Crystal record: VIn2Sb3 (P-6m2)

VIn2Sb3 was built from VAl2P3 (P-6m2; itself a randomly generated crystal) by replacing Al by In, then replacing P by Sb.

The geometry is from PBE (VASP, 500 eV cutoff) under symmetry constraints. Single-point runs followed with LAK (VASP). Values from the machine-learned potential MACE-MPA-0 follow a separate relaxation.

Computing times, on virtual CPUs of a shared server
Method | k-points | One run
PBE (VASP) | 10×10×4 | 2.6 min on 2 CPUs
LAK (VASP) | 10×10×4 | 20 min on 4 CPUs
MACE-MPA-0 | n/a | under 1 s on 1 CPU
One run is the wall time to compute the 6-atom cell from scratch, at fixed geometry with those k-points, plus any analysis of its bands, orbitals and charges, which differs between methods.

The density of states is a broadened average over interpolated bands, and can be 20% or more from the value at the Fermi level itself. Bulk VIn2Sb3 was computed with parallel spins. At its relaxed geometry under PBE, the lower of two antiparallel starts ends within 15 meV per magnetic atom, so the true order is left open.

data_VIn2Sb3
_symmetry_space_group_name_H-M 'P-6m2'
_symmetry_Int_Tables_number 187
_cell_length_a 4.516
_cell_length_b 4.516
_cell_length_c 10.916
_cell_angle_alpha 90
_cell_angle_beta 90
_cell_angle_gamma 120
loop_
_atom_site_label
_atom_site_fract_x
_atom_site_fract_y
_atom_site_fract_z
In1 0.3333 0.6667 0.1312
Sb1 0.6667 0.3333 0.2547
Sb2 0.3333 0.6667 0.5
V1 0.6667 0.3333 0.5

At 0 K, MACE-MPA-0 finds no imaginary vibration in a supercell of 24 atoms. In PBE it is unstable against its elements.

Property | Method and value
Formation energy (eV/atom) | PBE gives 0.142, MACE-MPA-0 gives 0.131
Spin moment per atom (μB) | PBE gives 0.19, LAK gives 0.25
Volume per atom (Å³) | PBE gives 32.13, MACE-MPA-0 gives 31.95
Bulk modulus (GPa) | MACE-MPA-0 gives 41
Density of states at E_F (states/eV per atom) | PBE gives 0.69, LAK gives 0.61

It has no band gap in PBE, and the states at the Fermi level are mainly V d. Local-orbital LDA in the program CP2K has no result, as it didn't converge within the allowed steps.